Relaxed structures: Fm-3m Al(100) on Immm Nb3B4(001)

5 cells of Al(100) on 4 of Nb3B4(001), with [031] along [100]; the film is strained by +4.9% and −0.1% in the plane and −2.2% along its normal. The learned potential PET-MAD placed the film on the substrate, for up to three pairs of terminations. DFT then relaxed up to 6 Å on each side of the interface, with the rest of the substrate held and the rest of the film rigid, and the same atoms of each slab alone.

The interface (Al30B32Nb24), relaxed in r2SCAN+rVV10:
86
Lattice="6.2822 0 0 0 6.5964 0 0 0 38.4" pbc="T T F"
Nb 3.139 1.648 7.076
Nb 6.28 1.648 7.076
Nb 3.139 4.947 7.076
Nb 6.28 4.947 7.076
B 1.569 3.294 7.782
B 4.71 3.294 7.782
B 1.569 6.593 7.782
B 4.71 6.593 7.782
B 3.139 3.296 8.722
B 6.28 3.296 8.722
B 3.139 6.595 8.722
B 6.28 6.595 8.722
Nb 1.568 1.648 9.624
Nb 4.709 1.648 9.624
Nb 1.568 4.946 9.624
Nb 4.709 4.946 9.624
B 3.138 3.297 10.525
B 6.279 3.297 10.525
B 3.138 6.596 10.525
B 6.279 6.596 10.525
B 1.569 0 11.478
B 4.71 0 11.478
B 1.569 3.299 11.478
B 4.71 3.299 11.478
Nb 0 1.649 12.21
Nb 3.141 1.649 12.21
Nb 0 4.947 12.21
Nb 3.141 4.947 12.21
Nb 1.571 0 14.038
Nb 4.712 0 14.038
Nb 1.571 3.298 14.038
Nb 4.712 3.298 14.038
B 0.001 1.651 14.784
B 3.14 1.651 14.784
B 0.001 4.946 14.784
B 3.14 4.946 14.784
B 1.571 1.651 15.744
B 4.712 1.653 15.741
B 1.571 4.946 15.744
B 4.711 4.944 15.741
Nb 0.003 0 16.642
Nb 3.138 0.001 16.642
Nb 0.002 3.299 16.652
Nb 3.14 3.298 16.652
B 1.572 1.654 17.576
B 4.714 1.659 17.556
B 1.569 4.943 17.576
B 4.71 4.938 17.556
B 0.005 1.656 18.481
B 3.14 1.659 18.48
B 0.002 4.939 18.48
B 3.136 4.941 18.481
Nb 1.571 0 19.246
Nb 4.712 0 19.199
Nb 1.571 3.299 19.311
Nb 4.712 3.299 19.256
Al 3.233 1.5 20.977
Al 6.191 1.501 20.971
Al 3.233 5.096 20.971
Al 6.19 5.098 20.976
Al 1.57 3.3 22.017
Al 4.711 0.003 23.247
Al 0.876 1.238 23.521
Al 3.565 2.525 23.524
Al 5.859 4.079 23.525
Al 2.263 5.367 23.519
Al 2.851 0.671 25.439
Al 1.571 3.303 25.379
Al 0.289 5.935 25.439
Al 5.363 1.95 25.456
Al 4.06 4.656 25.456
Al 4.711 0.005 27.403
Al 0.942 1.324 27.403
Al 3.455 2.643 27.403
Al 5.968 3.962 27.403
Al 2.198 5.282 27.403
Al 2.825 0.661 29.376
Al 5.338 1.98 29.376
Al 1.569 3.3 29.376
Al 4.082 4.619 29.376
Al 0.312 5.938 29.376
Al 4.71 0.001 31.37
Al 0.941 1.321 31.37
Al 3.453 2.64 31.37
Al 5.966 3.959 31.37
Al 2.197 5.278 31.37

The strained slab of Fm-3m Al(100) alone (Al30), relaxed in r2SCAN+rVV10:
30
Lattice="6.2822 0 0 0 6.5964 0 0 0 23.04" pbc="T T F"
Al 2.826 0.666 6.56
Al 5.339 1.985 6.56
Al 1.57 3.305 6.56
Al 4.083 4.624 6.56
Al 0.314 5.943 6.56
Al 4.711 0.007 8.555
Al 0.942 1.327 8.555
Al 3.454 2.646 8.555
Al 5.967 3.965 8.555
Al 2.198 5.284 8.555
Al 2.827 0.668 10.526
Al 5.34 1.988 10.526
Al 1.571 3.307 10.526
Al 4.083 4.626 10.526
Al 0.314 5.945 10.526
Al 4.712 0.01 12.512
Al 0.943 1.33 12.512
Al 3.456 2.649 12.512
Al 5.968 3.968 12.512
Al 2.199 5.288 12.512
Al 2.826 0.667 14.485
Al 5.339 1.986 14.485
Al 1.569 3.306 14.485
Al 4.082 4.625 14.485
Al 0.313 5.944 14.485
Al 4.711 0.007 16.48
Al 0.941 1.326 16.48
Al 3.454 2.646 16.48
Al 5.967 3.965 16.48
Al 2.198 5.284 16.48
